Relaxed structures from a DFT study of CH2 adsorbed on bare RuAl(110)

They can include metastable forms and reference structures, such as a clean host or a free molecule. Learned potentials proposed many of the starting structures, and made any amorphous part.

A slab (Al32CH2Ru32), relaxed in r2SCAN+rVV10 with the first 32 atoms held:
67
Lattice="11.9071 0 0 -5.9535 8.4196 0 0 0 23" pbc="T T F"
Al 1.488 0 5
Al 4.465 0 5
Al 7.442 0 5
Al 10.419 0 5
Ru 0 2.105 5
Ru 2.977 2.105 5
Ru 5.954 2.105 5
Ru 8.93 2.105 5
Al -1.488 4.21 5
Al 1.488 4.21 5
Al 4.465 4.21 5
Al 7.442 4.21 5
Ru -2.977 6.315 5
Ru 0 6.315 5
Ru 2.977 6.315 5
Ru 5.954 6.315 5
Ru 0 0 7.105
Ru 2.977 0 7.105
Ru 5.954 0 7.105
Ru 8.93 0 7.105
Al -1.488 2.105 7.105
Al 1.488 2.105 7.105
Al 4.465 2.105 7.105
Al 7.442 2.105 7.105
Ru -2.977 4.21 7.105
Ru 0 4.21 7.105
Ru 2.977 4.21 7.105
Ru 5.954 4.21 7.105
Al -4.465 6.315 7.105
Al -1.488 6.315 7.105
Al 1.488 6.315 7.105
Al 4.465 6.315 7.105
Al 4.465 0 9.208
Al 10.417 0.003 9.225
Ru -0.004 2.097 9.2
Ru 2.977 2.107 9.188
Ru 5.954 2.106 9.188
Ru 8.935 2.099 9.199
Al -1.486 4.218 9.185
Al 1.488 4.209 9.189
Al 4.465 4.204 9.178
Al 7.44 4.209 9.188
Ru -2.978 6.312 9.191
Ru 0.002 6.314 9.191
Ru 2.979 6.318 9.197
Ru 5.95 6.32 9.197
Al -4.45 8.415 9.173
Al 1.476 8.416 9.172
Ru 2.922 0.003 11.295
Ru 6.012 0.002 11.294
Al 1.48 2.122 11.288
Al 4.468 2.057 11.288
Al 7.449 2.125 11.287
Al -1.49 2.151 11.252
Ru -2.974 4.219 11.28
Ru -0.003 4.216 11.285
Ru 2.994 4.19 11.281
Ru 5.936 4.194 11.28
Al 1.492 6.289 11.281
Al 4.465 6.29 11.261
Al 7.438 6.293 11.282
Al -1.486 6.351 11.297
Ru -5.95 8.415 11.384
Ru 2.973 8.416 11.386
C 4.464 7.897 12.747
H 4.467 6.933 13.297
H 10.416 0.242 13.534

A slab (Al32CH2Ru32), relaxed in rev-vdW-DF2 with the first 32 atoms held:
67
Lattice="11.9714 0 0 -5.9857 8.465 0 0 0 23.1242" pbc="T T F"
Al 1.496 0 5.027
Al 4.489 0 5.027
Al 7.482 0 5.027
Al 10.475 0 5.027
Ru 0 2.116 5.027
Ru 2.993 2.116 5.027
Ru 5.986 2.116 5.027
Ru 8.978 2.116 5.027
Al -1.496 4.233 5.027
Al 1.496 4.233 5.027
Al 4.489 4.233 5.027
Al 7.482 4.233 5.027
Ru -2.993 6.349 5.027
Ru 0 6.349 5.027
Ru 2.993 6.349 5.027
Ru 5.986 6.349 5.027
Ru 0 0 7.143
Ru 2.993 0 7.143
Ru 5.986 0 7.143
Ru 8.978 0 7.143
Al -1.496 2.116 7.143
Al 1.496 2.116 7.143
Al 4.489 2.116 7.143
Al 7.482 2.116 7.143
Ru -2.993 4.233 7.143
Ru 0 4.233 7.143
Ru 2.993 4.233 7.143
Ru 5.986 4.233 7.143
Al -4.489 6.349 7.143
Al -1.496 6.349 7.143
Al 1.496 6.349 7.143
Al 4.489 6.349 7.143
Ru 0.004 2.11 9.246
Ru 2.989 2.11 9.246
Ru 5.986 2.115 9.237
Ru 8.978 2.115 9.237
Al -1.498 4.231 9.232
Al 1.496 4.242 9.226
Al 4.491 4.231 9.232
Al 7.482 4.225 9.22
Ru -0.003 6.348 9.242
Ru 2.996 6.348 9.242
Ru -2.996 6.354 9.244
Ru 5.989 6.354 9.244
Al -1.487 8.461 9.217
Al 4.48 8.461 9.216
Al 1.496 0.005 9.272
Al 1.497 8.464 9.251
Ru 5.923 0.004 11.334
Ru 9.043 0.004 11.334
Al 1.496 2.169 11.326
Ru 0.003 4.246 11.322
Ru 2.99 4.246 11.322
Ru 6.006 4.214 11.32
Ru 8.958 4.215 11.32
Al 7.482 6.319 11.335
Ru 0.001 0.001 11.432
Ru 2.991 0.002 11.431
Al -1.484 2.139 11.371
Al 4.478 2.138 11.371
Al 7.482 2.064 11.372
Al -1.509 6.326 11.372
Al 4.502 6.325 11.371
Al 1.497 6.392 11.384
C -4.489 7.964 12.816
H -4.488 7.001 13.382
H 1.499 0.28 13.598

A slab (Al32CH2Ru32), relaxed in vdW-DF2 with the first 32 atoms held:
67
Lattice="12.2309 0 0 -6.1155 8.6486 0 0 0 23.6256" pbc="T T F"
Al 1.528 0 5.136
Al 4.586 0 5.136
Al 7.644 0 5.136
Al 10.702 0 5.136
Ru 0 2.162 5.136
Ru 3.058 2.162 5.136
Ru 6.116 2.162 5.136
Ru 9.173 2.162 5.136
Al -1.529 4.324 5.136
Al 1.529 4.324 5.136
Al 4.586 4.324 5.136
Al 7.644 4.324 5.136
Ru -3.058 6.487 5.136
Ru 0 6.487 5.136
Ru 3.058 6.487 5.136
Ru 6.116 6.487 5.136
Ru 0 0 7.298
Ru 3.058 0 7.298
Ru 6.116 0 7.298
Ru 9.173 0 7.298
Al -1.528 2.162 7.298
Al 1.529 2.162 7.298
Al 4.586 2.162 7.298
Al 7.644 2.162 7.298
Ru -3.058 4.324 7.298
Ru 0 4.324 7.298
Ru 3.058 4.324 7.298
Ru 6.116 4.324 7.298
Al -4.586 6.487 7.298
Al -1.528 6.487 7.298
Al 1.529 6.487 7.298
Al 4.586 6.487 7.298
Al 4.613 0.001 9.414
Al 7.644 0.001 9.447
Al 10.676 0 9.414
Ru -0.001 2.144 9.44
Ru 3.06 2.145 9.44
Ru 6.115 2.165 9.437
Ru 9.174 2.165 9.437
Al -1.529 4.325 9.427
Al 1.53 4.331 9.425
Al 4.587 4.325 9.428
Al 7.643 4.319 9.424
Ru -3.056 6.505 9.44
Ru 0 6.485 9.438
Ru 3.058 6.485 9.437
Ru 6.113 6.505 9.44
Al 1.529 0.001 9.498
Al 1.528 2.247 11.531
Al 7.646 6.403 11.53
Ru 6.06 0.001 11.588
Ru 9.229 0 11.588
Al 7.645 2.127 11.622
Al -1.514 2.165 11.616
Al 4.572 2.164 11.612
Ru -0.004 4.34 11.566
Ru 3.064 4.34 11.572
Ru 6.11 4.309 11.572
Ru 9.177 4.309 11.566
Al -1.544 6.484 11.616
Al 1.528 6.522 11.623
Al 4.601 6.485 11.612
Ru 0.034 0.001 11.741
Ru 3.024 0 11.74
C -4.587 8.646 13.243
H 1.533 0.884 13.884
H -4.59 7.757 13.882

A slab (Al32CH2Ru32), relaxed in RPBE with the first 32 atoms held:
67
Lattice="12.0857 0 0 -6.0428 8.5458 0 0 0 23.345" pbc="T T F"
Al 1.51 0 5.075
Al 4.532 0 5.075
Al 7.554 0 5.075
Al 10.575 0 5.075
Ru 0 2.137 5.075
Ru 3.022 2.137 5.075
Ru 6.043 2.137 5.075
Ru 9.064 2.137 5.075
Al -1.51 4.273 5.075
Al 1.51 4.273 5.075
Al 4.532 4.273 5.075
Al 7.554 4.273 5.075
Ru -3.022 6.41 5.075
Ru 0 6.41 5.075
Ru 3.022 6.41 5.075
Ru 6.043 6.41 5.075
Ru 0 0 7.212
Ru 3.022 0 7.212
Ru 6.043 0 7.212
Ru 9.064 0 7.212
Al -1.51 2.137 7.212
Al 1.51 2.137 7.212
Al 4.532 2.137 7.212
Al 7.554 2.137 7.212
Ru -3.022 4.273 7.212
Ru 0 4.273 7.212
Ru 3.022 4.273 7.212
Ru 6.043 4.273 7.212
Al -4.532 6.41 7.212
Al -1.51 6.41 7.212
Al 1.51 6.41 7.212
Al 4.532 6.41 7.212
Al 7.554 -0.001 9.345
Ru 0.004 2.129 9.33
Ru 3.018 2.129 9.33
Ru 6.043 2.137 9.319
Ru 9.065 2.137 9.319
Al -1.512 4.272 9.326
Al 1.51 4.282 9.322
Al 4.533 4.272 9.326
Al 7.554 4.266 9.315
Ru -3.025 6.415 9.327
Ru -0.002 6.408 9.323
Ru 3.024 6.408 9.323
Ru 6.046 6.415 9.327
Al -1.499 8.542 9.311
Al 4.52 8.542 9.31
Al 1.51 0.004 9.367
Al 1.51 2.187 11.415
Ru 0.002 4.284 11.439
Ru 3.02 4.284 11.439
Ru 6.061 4.258 11.436
Ru 9.047 4.26 11.436
Al 7.554 6.385 11.427
Ru 5.983 0.002 11.452
Ru 9.125 0.002 11.452
Al 7.554 2.089 11.455
Al -1.501 2.154 11.454
Al 4.523 2.153 11.454
Al -1.519 6.391 11.453
Al 1.511 6.448 11.465
Al 4.54 6.39 11.452
Ru -6.034 8.539 11.56
Ru -3.031 8.54 11.559
C -4.532 8.071 12.96
H -4.531 7.116 13.532
H 1.513 0.321 13.725
